Relaxed structures from a DFT study of the aqueous equilibrium [AsCl3(H2O)] + Cl⁻ ⇌ [AsCl4]⁻ + H2O

They can include metastable forms and fragments. Learned potentials proposed many of the starting structures.

A dissolved species (1 As and 3 Cl atoms, singlet), relaxed in B3LYP-D4 in a continuum of water:
4
pbc="F F F"
As -0.329 0.4 -0.655
Cl -1.582 0.001 1.15
Cl 1.434 1.267 0.409
Cl 0.477 -1.668 -0.904

A dissolved species (1 As, 3 Cl, 2 H and 1 O atoms, singlet), relaxed in B3LYP-D4 in a continuum of water:
7
pbc="F F F"
As -0.007 0.514 0.969
Cl 0.378 0.661 3.205
Cl 1.847 -0.652 0.504
Cl -1.422 -1.214 1.104
O -0.54 0.329 -1.658
H -0.356 -0.55 -2.026
H 0.1 0.912 -2.098

A dissolved species (1 As, 3 Cl, 2 H and 1 O atoms, singlet), relaxed in B3LYP-D4 in a continuum of water:
7
pbc="F F F"
As -0.007 -0.241 -1.062
Cl 0.255 1.972 -0.877
Cl -0.818 -0.202 -3.187
Cl -2.001 -0.387 -0.055
O 1.053 -0.252 1.407
H 0.553 0.275 2.051
H 0.965 -1.165 1.723

A dissolved species with 12 outer waters (1 As, 3 Cl, 24 H and 12 O atoms, singlet), relaxed in B3LYP-D4 in a continuum of water:
40
pbc="F F F"
As -0.911 4.681 0.095
Cl 0.63 4.565 -1.53
Cl 0.472 4.601 1.858
Cl -1.018 7.005 0.065
O -0.179 -3.757 -2.716
H 0.576 -3.219 -2.355
H 0.177 -4.651 -2.826
O -2.206 -3.567 -0.9
H -3.041 -3.594 -1.392
H -1.498 -3.688 -1.585
O 1.879 1.248 0.15
H 2.542 1.812 0.574
H 1.01 1.719 0.239
O 1.061 -1.329 0.823
H 1.425 -0.426 0.676
H 0.106 -1.248 0.569
O 1.84 -2.252 -1.702
H 1.613 -2.048 -0.765
H 1.838 -1.364 -2.123
O -2.079 0.888 1.924
H -1.987 0.069 1.389
H -1.486 0.767 2.706
O 0.969 -1.647 3.524
H 1.058 -1.57 2.538
H 1.878 -1.698 3.858
O -0.627 2.263 0.138
H -1.187 1.836 0.847
H -0.897 1.823 -0.706
O -0.391 0.653 4.096
H 0.238 1.389 4.062
H 0.156 -0.158 3.934
O -1.547 -1.078 0.027
H -1.85 -1.964 -0.295
H -1.456 -0.517 -0.775
O 1.637 0.445 -2.455
H 2.136 0.95 -3.114
H 1.878 0.825 -1.574
O -1.056 0.712 -2.064
H -1.586 0.904 -2.851
H -0.12 0.62 -2.369

A dissolved species with 12 outer waters (1 As, 3 Cl, 26 H and 13 O atoms, singlet), relaxed in B3LYP-D4 in a continuum of water:
43
pbc="F F F"
As 0.007 1.092 2.063
Cl 0.97 1.887 3.99
Cl 1.258 -0.759 1.929
Cl -1.755 0.092 3.111
O -1.126 0.33 -0.184
H -1.273 -0.645 -0.262
H -0.366 0.526 -0.782
O 1.084 -1.958 -2.021
H 1.249 -1.013 -1.818
H 1.614 -2.477 -1.372
O -1.185 4.482 -0.704
H -1.778 3.737 -0.428
H -0.962 4.294 -1.628
O -1.241 -2.375 -0.617
H -0.459 -2.261 -1.217
H -0.865 -2.851 0.16
O 2.235 -3.672 -0.164
H 2.953 -3.355 0.405
H 1.467 -3.809 0.44
O 1.214 0.823 -1.545
H 1.627 1.328 -0.8
H 1.259 1.403 -2.319
O -2.709 -4.546 -1.441
H -2.242 -3.704 -1.207
H -3.653 -4.347 -1.349
O -0.088 -3.991 1.311
H -0.619 -4.814 1.157
H -0.137 -3.803 2.26
O 1.118 4.638 0.801
H 1.691 5.304 0.358
H 0.292 4.598 0.259
O -2.797 2.437 0.125
H -2.273 1.611 -0.026
H -3.588 2.344 -0.425
O -1.61 -6.109 0.537
H -2.292 -6.395 1.164
H -2.097 -5.612 -0.168
O 2.052 2.152 0.66
H 2.922 2.084 1.081
H 1.781 3.114 0.715
O 2.844 6.479 -0.391
H 2.542 7.398 -0.307
H 2.934 6.342 -1.348

A dissolved species (1 As and 4 Cl atoms, charge -1, singlet), relaxed in B3LYP-D4 in a continuum of water:
5
pbc="F F F"
As 0.11 -0.032 -0.524
Cl 0.308 -1.55 1.129
Cl -2.204 -0.828 -1.106
Cl 2.48 0.744 -0.22
Cl -0.694 1.665 0.721

A dissolved species with 12 outer waters (1 As, 4 Cl, 24 H and 12 O atoms, charge -1, singlet), relaxed in B3LYP-D4 in a continuum of water:
41
pbc="F F F"
As 3.328 -0.563 -0.731
Cl 4.149 -2.572 -0.181
Cl 5.288 0.276 -1.553
Cl 0.709 -1.383 0.507
Cl 2.477 -1.134 -2.72
O 4.201 0.342 2.632
H 3.698 -0.482 2.844
H 4.817 0.096 1.926
O 1.757 1.496 2.027
H 1.366 0.783 1.492
H 2.691 1.203 2.15
O -1.405 -1.891 -6.188
H -2.329 -2.16 -6.29
H -1.394 -1.34 -5.365
O -1.427 -0.572 2.812
H -0.873 -0.861 2.06
H -0.77 -0.212 3.451
O 0.15 1.472 -0.96
H 0.369 0.596 -0.584
H 0.539 2.103 -0.334
O -1.252 -0.354 -3.935
H -1.383 -0.861 -3.1
H -1.928 0.359 -3.875
O -1.872 -1.528 -1.471
H -1.073 -1.633 -0.919
H -2.232 -0.654 -1.188
O -2.579 1.081 -0.833
H -1.627 1.338 -0.83
H -2.88 1.172 0.104
O -3.221 1.24 1.835
H -2.587 0.586 2.228
H -4.102 0.902 2.056
O 0.734 0.35 4.302
H 1.1 0.923 3.581
H 0.748 0.887 5.108
O 2.426 -1.692 3.28
H 1.864 -1.089 3.813
H 1.943 -1.756 2.433
O -3.262 1.561 -3.447
H -3.127 1.493 -2.472
H -3.033 2.477 -3.667
